Relaxed structures from a DFT study of atomic H adsorbed on Ru(0001), with a full layer of H in fcc hollows

They can include metastable forms and reference structures, such as a clean host or a free molecule. Learned potentials proposed many of the starting structures, and made any amorphous part.

A slab (H17Ru64), relaxed in rev-vdW-DF2 with the first 32 atoms held:
81
Lattice="10.8452 0 0 -5.4226 9.3922 0 0 0 24.1272" pbc="T T F"
Ru 0 1.565 5.027
Ru 2.711 1.565 5.027
Ru 5.423 1.565 5.027
Ru 8.134 1.565 5.027
Ru -1.356 3.914 5.027
Ru 1.356 3.914 5.027
Ru 4.066 3.914 5.027
Ru 6.779 3.914 5.027
Ru -2.711 6.262 5.027
Ru 0 6.262 5.027
Ru 2.711 6.262 5.027
Ru 5.423 6.262 5.027
Ru -4.066 8.609 5.027
Ru -1.356 8.609 5.027
Ru 1.356 8.609 5.027
Ru 4.066 8.609 5.027
Ru 1.356 0.783 7.164
Ru 4.066 0.783 7.164
Ru 6.779 0.783 7.164
Ru 9.49 0.783 7.164
Ru 0 3.131 7.164
Ru 2.711 3.131 7.164
Ru 5.423 3.131 7.164
Ru 8.134 3.131 7.164
Ru -1.356 5.479 7.164
Ru 1.356 5.479 7.164
Ru 4.066 5.479 7.164
Ru 6.779 5.479 7.164
Ru -2.711 7.827 7.164
Ru 0 7.827 7.164
Ru 2.711 7.827 7.164
Ru 5.423 7.827 7.164
Ru 0.003 1.564 9.276
Ru 2.718 1.563 9.277
Ru 5.424 1.561 9.281
Ru 8.142 1.562 9.281
Ru -1.349 3.908 9.281
Ru 1.36 3.905 9.278
Ru 4.068 3.91 9.283
Ru 6.782 3.911 9.277
Ru -2.707 6.263 9.281
Ru 0.006 6.261 9.278
Ru 2.715 6.259 9.281
Ru 5.425 6.261 9.283
Ru -4.061 8.605 9.276
Ru -1.354 8.609 9.279
Ru 1.36 8.605 9.278
Ru 4.077 8.611 9.278
Ru 4.095 0.779 11.387
Ru 6.784 0.78 11.389
Ru 9.473 0.778 11.39
Ru -0.004 3.147 11.39
Ru 2.73 3.148 11.391
Ru 5.428 3.129 11.39
Ru 8.139 3.128 11.391
Ru -1.351 5.475 11.389
Ru 1.364 5.475 11.392
Ru 4.072 5.476 11.395
Ru 6.782 5.475 11.39
Ru -2.694 7.805 11.387
Ru 0.007 7.822 11.393
Ru 2.718 7.822 11.392
Ru 5.418 7.803 11.391
Ru 1.363 0.779 11.52
H 8.137 0.001 12.44
H -1.349 2.344 12.439
H 4.071 2.343 12.44
H 6.789 2.348 12.435
H 1.358 2.363 12.419
H -2.705 4.688 12.435
H 0.002 4.693 12.44
H 2.719 4.691 12.445
H 5.436 4.689 12.438
H -4.06 7.043 12.44
H -1.344 7.038 12.442
H 1.363 7.039 12.438
H 4.075 7.04 12.445
H -2.693 9.381 12.421
H 0.011 9.386 12.442
H 5.411 9.383 12.419
H 1.364 0.778 13.129

A slab (H17Ru64), relaxed in vdW-DF2 with the first 32 atoms held:
81
Lattice="11.1785 0 0 -5.5893 9.6809 0 0 0 24.8688" pbc="T T F"
Ru 0 1.613 5.181
Ru 2.795 1.613 5.181
Ru 5.589 1.613 5.181
Ru 8.384 1.613 5.181
Ru -1.398 4.034 5.181
Ru 1.398 4.034 5.181
Ru 4.191 4.034 5.181
Ru 6.987 4.034 5.181
Ru -2.795 6.455 5.181
Ru 0 6.455 5.181
Ru 2.795 6.455 5.181
Ru 5.589 6.455 5.181
Ru -4.191 8.874 5.181
Ru -1.398 8.874 5.181
Ru 1.398 8.874 5.181
Ru 4.191 8.874 5.181
Ru 1.398 0.807 7.384
Ru 4.191 0.807 7.384
Ru 6.987 0.807 7.384
Ru 9.782 0.807 7.384
Ru 0 3.227 7.384
Ru 2.795 3.227 7.384
Ru 5.589 3.227 7.384
Ru 8.384 3.227 7.384
Ru -1.398 5.647 7.384
Ru 1.398 5.647 7.384
Ru 4.191 5.647 7.384
Ru 6.987 5.647 7.384
Ru -2.795 8.068 7.384
Ru 0 8.068 7.384
Ru 2.795 8.068 7.384
Ru 5.589 8.068 7.384
Ru 0.007 1.61 9.561
Ru 2.798 1.609 9.562
Ru 5.591 1.609 9.567
Ru 8.393 1.61 9.567
Ru -1.389 4.028 9.567
Ru 1.402 4.023 9.564
Ru 4.193 4.03 9.568
Ru 6.991 4.031 9.559
Ru -2.789 6.456 9.567
Ru 0.006 6.453 9.562
Ru 2.799 6.452 9.566
Ru 5.592 6.454 9.568
Ru -4.186 8.873 9.561
Ru -1.396 8.874 9.564
Ru 1.402 8.869 9.562
Ru 4.204 8.876 9.564
Ru 4.224 0.806 11.735
Ru 6.992 0.805 11.739
Ru 9.759 0.805 11.738
Ru -0.009 3.247 11.738
Ru 2.817 3.247 11.739
Ru 5.593 3.225 11.74
Ru 8.389 3.224 11.741
Ru -1.393 5.643 11.739
Ru 1.404 5.643 11.742
Ru 4.196 5.645 11.746
Ru 6.99 5.646 11.74
Ru -2.779 8.041 11.735
Ru 5.583 8.039 11.739
Ru 0.006 8.064 11.743
Ru 2.801 8.064 11.742
Ru 1.404 0.803 11.936
H 1.396 2.451 12.739
H -2.766 9.664 12.742
H 5.563 9.667 12.739
H 8.383 0 12.769
H -1.398 2.421 12.766
H 4.199 2.419 12.768
H 6.993 2.423 12.762
H 0 4.842 12.769
H 2.799 4.84 12.774
H 5.599 4.835 12.764
H 8.385 4.834 12.762
H -4.187 7.255 12.768
H -1.387 7.256 12.77
H 1.402 7.258 12.763
H 4.194 7.257 12.774
H 0.009 9.675 12.77
H 1.403 0.804 13.553

A slab (H17Ru64), relaxed in RPBE with the first 32 atoms held:
81
Lattice="10.939 0 0 -5.4695 9.4735 0 0 0 24.336" pbc="T T F"
Ru 0 1.579 5.07
Ru 2.735 1.579 5.07
Ru 5.47 1.579 5.07
Ru 8.204 1.579 5.07
Ru -1.368 3.947 5.07
Ru 1.368 3.947 5.07
Ru 4.102 3.947 5.07
Ru 6.837 3.947 5.07
Ru -2.735 6.316 5.07
Ru 0 6.316 5.07
Ru 2.735 6.316 5.07
Ru 5.469 6.316 5.07
Ru -4.102 8.684 5.07
Ru -1.368 8.684 5.07
Ru 1.368 8.684 5.07
Ru 4.102 8.684 5.07
Ru 1.368 0.79 7.226
Ru 4.102 0.79 7.226
Ru 6.837 0.79 7.226
Ru 9.572 0.79 7.226
Ru 0 3.158 7.226
Ru 2.735 3.158 7.226
Ru 5.469 3.158 7.226
Ru 8.204 3.158 7.226
Ru -1.368 5.526 7.226
Ru 1.368 5.526 7.226
Ru 4.102 5.526 7.226
Ru 6.837 5.526 7.226
Ru -2.735 7.895 7.226
Ru 0 7.895 7.226
Ru 2.735 7.895 7.226
Ru 5.47 7.895 7.226
Ru 0.003 1.578 9.352
Ru 2.741 1.577 9.353
Ru 5.47 1.574 9.36
Ru 8.213 1.575 9.359
Ru -1.36 3.942 9.359
Ru 1.371 3.938 9.356
Ru 4.102 3.944 9.361
Ru 6.841 3.945 9.353
Ru -2.73 6.318 9.36
Ru 0.006 6.315 9.355
Ru 2.738 6.314 9.359
Ru 5.472 6.316 9.361
Ru -4.097 8.68 9.352
Ru -1.366 8.684 9.356
Ru 1.371 8.679 9.355
Ru 4.113 8.686 9.356
Ru 4.131 0.786 11.486
Ru 6.842 0.788 11.488
Ru 9.554 0.785 11.489
Ru -0.005 3.176 11.489
Ru 2.753 3.176 11.49
Ru 5.474 3.156 11.489
Ru 8.209 3.155 11.49
Ru -1.363 5.522 11.488
Ru 1.375 5.522 11.491
Ru 4.107 5.524 11.495
Ru 6.84 5.524 11.489
Ru -2.718 7.872 11.486
Ru 0.006 7.891 11.492
Ru 2.742 7.89 11.491
Ru 5.463 7.87 11.49
Ru 1.374 0.786 11.632
H 8.207 0 12.52
H -1.364 2.366 12.518
H 1.368 2.37 12.506
H 4.108 2.365 12.52
H 6.846 2.37 12.515
H -2.731 4.729 12.515
H 0.002 4.735 12.52
H 2.742 4.732 12.527
H 5.482 4.73 12.518
H -4.095 7.101 12.52
H -1.356 7.1 12.522
H 1.374 7.101 12.517
H 4.11 7.101 12.527
H -2.729 9.469 12.508
H 0.009 9.467 12.522
H 5.469 9.472 12.506
H 1.376 0.785 13.236
